Relaxed structures from a DFT study of PF3 adsorbed on Rh(111) precovered with 4.0 I per nm²

They can include metastable forms and reference structures, such as a clean host or a free molecule. Learned potentials proposed many of the starting structures, and made any amorphous part.

A slab (F3I4PRh64), relaxed in rev-vdW-DF2 with the first 32 atoms held:
72
Lattice="10.7803 0 0 -5.3901 9.336 0 0 0 22.5" pbc="T T F"
Rh 0 1.556 6
Rh 2.695 1.556 6
Rh 5.39 1.556 6
Rh 8.085 1.556 6
Rh -1.347 3.89 6
Rh 1.347 3.89 6
Rh 4.043 3.89 6
Rh 6.738 3.89 6
Rh -2.695 6.224 6
Rh 0 6.224 6
Rh 2.695 6.224 6
Rh 5.39 6.224 6
Rh -4.043 8.558 6
Rh -1.348 8.558 6
Rh 1.348 8.558 6
Rh 4.043 8.558 6
Rh 1.347 0.778 8.2
Rh 4.043 0.778 8.2
Rh 6.738 0.778 8.2
Rh 9.433 0.778 8.2
Rh 0 3.112 8.2
Rh 2.695 3.112 8.2
Rh 5.39 3.112 8.2
Rh 8.085 3.112 8.2
Rh -1.347 5.446 8.2
Rh 1.347 5.446 8.2
Rh 4.043 5.446 8.2
Rh 6.738 5.446 8.2
Rh -2.695 7.78 8.2
Rh 0 7.78 8.2
Rh 2.695 7.78 8.2
Rh 5.39 7.78 8.2
Rh 5.387 0.004 10.382
Rh 8.079 0.002 10.363
Rh 1.341 2.338 10.374
Rh 4.039 2.333 10.374
Rh 6.743 2.34 10.373
Rh 9.43 2.334 10.384
Rh -0.008 4.673 10.357
Rh 2.695 4.669 10.37
Rh 5.39 4.672 10.36
Rh 8.078 4.673 10.389
Rh -4.04 7.006 10.389
Rh -1.349 6.996 10.385
Rh 1.337 7.008 10.375
Rh 4.04 7.004 10.383
Rh -2.698 9.332 10.359
Rh 5.388 9.329 10.373
Rh 5.369 1.528 12.548
Rh -0.023 1.59 12.544
Rh 2.712 1.559 12.537
Rh -1.364 3.883 12.519
Rh 1.332 3.874 12.538
Rh 4.022 3.909 12.54
Rh 2.725 6.227 12.542
Rh 5.38 6.24 12.52
Rh -1.341 8.557 12.516
Rh 8.096 1.572 12.566
Rh 6.758 3.908 12.553
Rh -0.032 6.244 12.559
Rh -4.048 8.533 12.559
Rh 4.044 8.537 12.568
Rh 1.319 8.569 12.562
Rh -2.701 6.223 12.718
I 1.367 0.828 14.713
I 5.333 3.123 14.712
I 1.357 5.412 14.711
I 2.692 9.332 14.741
P -2.702 6.24 14.843
F -1.861 7.325 15.639
F -2.185 4.978 15.655
F 6.725 6.43 15.652

A slab (F3I4PRh64), relaxed in rev-vdW-DF2 with the first 32 atoms held:
72
Lattice="10.7803 0 0 -5.3901 9.336 0 0 0 22.5" pbc="T T F"
Rh 0 1.556 6
Rh 2.695 1.556 6
Rh 5.39 1.556 6
Rh 8.085 1.556 6
Rh -1.347 3.89 6
Rh 1.347 3.89 6
Rh 4.043 3.89 6
Rh 6.738 3.89 6
Rh -2.695 6.224 6
Rh 0 6.224 6
Rh 2.695 6.224 6
Rh 5.39 6.224 6
Rh -4.043 8.558 6
Rh -1.348 8.558 6
Rh 1.348 8.558 6
Rh 4.043 8.558 6
Rh 1.347 0.778 8.2
Rh 4.043 0.778 8.2
Rh 6.738 0.778 8.2
Rh 9.433 0.778 8.2
Rh 0 3.112 8.2
Rh 2.695 3.112 8.2
Rh 5.39 3.112 8.2
Rh 8.085 3.112 8.2
Rh -1.347 5.446 8.2
Rh 1.347 5.446 8.2
Rh 4.043 5.446 8.2
Rh 6.738 5.446 8.2
Rh -2.695 7.78 8.2
Rh 0 7.78 8.2
Rh 2.695 7.78 8.2
Rh 5.39 7.78 8.2
Rh 2.686 0.003 10.363
Rh 5.393 0.005 10.388
Rh 8.097 0 10.397
Rh 1.337 2.335 10.384
Rh 4.037 2.334 10.364
Rh 6.742 2.326 10.373
Rh 9.428 2.332 10.361
Rh -0.01 4.672 10.368
Rh 2.695 4.669 10.37
Rh 5.386 4.669 10.359
Rh 8.074 4.673 10.392
Rh -1.346 7.003 10.373
Rh 1.344 7.008 10.357
Rh 4.034 7.004 10.381
Rh 6.73 7.01 10.361
Rh 5.388 9.334 10.407
Rh 2.678 1.561 12.524
Rh -1.367 3.915 12.534
Rh 1.357 3.86 12.539
Rh 4.015 3.901 12.539
Rh 6.738 3.924 12.545
Rh -0.022 6.247 12.546
Rh 2.707 6.242 12.541
Rh 5.388 6.224 12.512
Rh -1.314 8.585 12.547
Rh 1.335 8.578 12.522
Rh 5.387 1.521 12.559
Rh 8.081 1.541 12.572
Rh 0.007 1.562 12.577
Rh -2.704 6.203 12.551
Rh -4.055 8.581 12.561
Rh 4.045 8.53 12.753
I -1.387 2.491 14.739
I 5.314 3.123 14.708
I 1.318 5.432 14.703
I -2.627 7.79 14.712
P 4.097 8.184 14.86
F 4.455 6.759 15.469
F 2.796 8.44 15.736
F 5.097 8.985 15.802

A slab (F3I4PRh64), relaxed in rev-vdW-DF2 with the first 32 atoms held:
72
Lattice="10.7803 0 0 -5.3901 9.336 0 0 0 22.5" pbc="T T F"
Rh 0 1.556 6
Rh 2.695 1.556 6
Rh 5.39 1.556 6
Rh 8.085 1.556 6
Rh -1.347 3.89 6
Rh 1.347 3.89 6
Rh 4.043 3.89 6
Rh 6.738 3.89 6
Rh -2.695 6.224 6
Rh 0 6.224 6
Rh 2.695 6.224 6
Rh 5.39 6.224 6
Rh -4.043 8.558 6
Rh -1.348 8.558 6
Rh 1.348 8.558 6
Rh 4.043 8.558 6
Rh 1.347 0.778 8.2
Rh 4.043 0.778 8.2
Rh 6.738 0.778 8.2
Rh 9.433 0.778 8.2
Rh 0 3.112 8.2
Rh 2.695 3.112 8.2
Rh 5.39 3.112 8.2
Rh 8.085 3.112 8.2
Rh -1.347 5.446 8.2
Rh 1.347 5.446 8.2
Rh 4.043 5.446 8.2
Rh 6.738 5.446 8.2
Rh -2.695 7.78 8.2
Rh 0 7.78 8.2
Rh 2.695 7.78 8.2
Rh 5.39 7.78 8.2
Rh 8.08 0.004 10.373
Rh 10.777 0.002 10.38
Rh -1.345 2.338 10.359
Rh 1.344 2.337 10.37
Rh 4.033 2.336 10.371
Rh 6.735 2.332 10.369
Rh -2.695 4.667 10.381
Rh -0.006 4.677 10.382
Rh 2.693 4.673 10.379
Rh 5.391 4.674 10.367
Rh -1.344 7.002 10.38
Rh 1.34 6.996 10.378
Rh 4.033 7.009 10.358
Rh 6.735 7.003 10.375
Rh -2.699 9.333 10.358
Rh -0.003 9.333 10.38
Rh 5.404 1.527 12.543
Rh 1.356 3.894 12.51
Rh 3.999 3.895 12.547
Rh 6.749 3.922 12.548
Rh -2.706 6.212 12.511
Rh -4.047 8.549 12.545
Rh 1.33 8.571 12.509
Rh 4.026 8.567 12.544
Rh 8.075 1.54 12.56
Rh 0.005 1.564 12.556
Rh 2.675 1.574 12.553
Rh -1.357 3.909 12.565
Rh 2.68 6.218 12.568
Rh 5.404 6.232 12.559
Rh -1.337 8.559 12.575
Rh -0.005 6.224 12.715
I 2.644 0.001 14.734
I -1.325 2.295 14.736
I 5.377 3.114 14.704
I 4.067 7.052 14.735
P 0 6.224 14.841
F 0.837 5.138 15.642
F 0.525 7.486 15.647
F -1.353 6.042 15.65

A slab (F3I4PRh64), relaxed in rev-vdW-DF2 with the first 32 atoms held:
72
Lattice="10.7803 0 0 -5.3901 9.336 0 0 0 22.5" pbc="T T F"
Rh 0 1.556 6
Rh 2.695 1.556 6
Rh 5.39 1.556 6
Rh 8.085 1.556 6
Rh -1.347 3.89 6
Rh 1.347 3.89 6
Rh 4.043 3.89 6
Rh 6.738 3.89 6
Rh -2.695 6.224 6
Rh 0 6.224 6
Rh 2.695 6.224 6
Rh 5.39 6.224 6
Rh -4.043 8.558 6
Rh -1.348 8.558 6
Rh 1.348 8.558 6
Rh 4.043 8.558 6
Rh 1.347 0.778 8.2
Rh 4.043 0.778 8.2
Rh 6.738 0.778 8.2
Rh 9.433 0.778 8.2
Rh 0 3.112 8.2
Rh 2.695 3.112 8.2
Rh 5.39 3.112 8.2
Rh 8.085 3.112 8.2
Rh -1.347 5.446 8.2
Rh 1.347 5.446 8.2
Rh 4.043 5.446 8.2
Rh 6.738 5.446 8.2
Rh -2.695 7.78 8.2
Rh 0 7.78 8.2
Rh 2.695 7.78 8.2
Rh 5.39 7.78 8.2
Rh 2.698 0.004 10.39
Rh 8.075 0.006 10.375
Rh 10.778 0.002 10.383
Rh 1.346 2.327 10.373
Rh 4.04 2.33 10.36
Rh 6.735 2.338 10.382
Rh 9.427 2.336 10.363
Rh -2.689 4.674 10.373
Rh -0.002 4.668 10.384
Rh 2.689 4.672 10.374
Rh 5.387 4.667 10.374
Rh -4.042 7.007 10.36
Rh -1.355 7.006 10.389
Rh 1.339 7.007 10.357
Rh 4.043 7.003 10.37
Rh -0.002 9.33 10.386
Rh 5.397 1.555 12.517
Rh 1.324 3.924 12.544
Rh 4.06 3.893 12.537
Rh 6.718 3.862 12.548
Rh -0.016 6.218 12.52
Rh 2.68 6.208 12.538
Rh 5.371 6.244 12.541
Rh -4.052 8.575 12.52
Rh 4.074 8.561 12.542
Rh 0.002 1.536 12.568
Rh 2.69 1.531 12.559
Rh 8.057 1.567 12.561
Rh -1.336 3.906 12.566
Rh -2.674 6.243 12.554
Rh 1.317 8.579 12.558
Rh -1.352 8.558 12.721
I 9.43 2.331 14.742
I 2.715 3.162 14.714
I 6.681 5.456 14.712
I 2.704 7.745 14.712
P -1.361 8.565 14.846
F 4.869 0.309 15.649
F -0.845 7.298 15.651
F -2.715 8.752 15.653
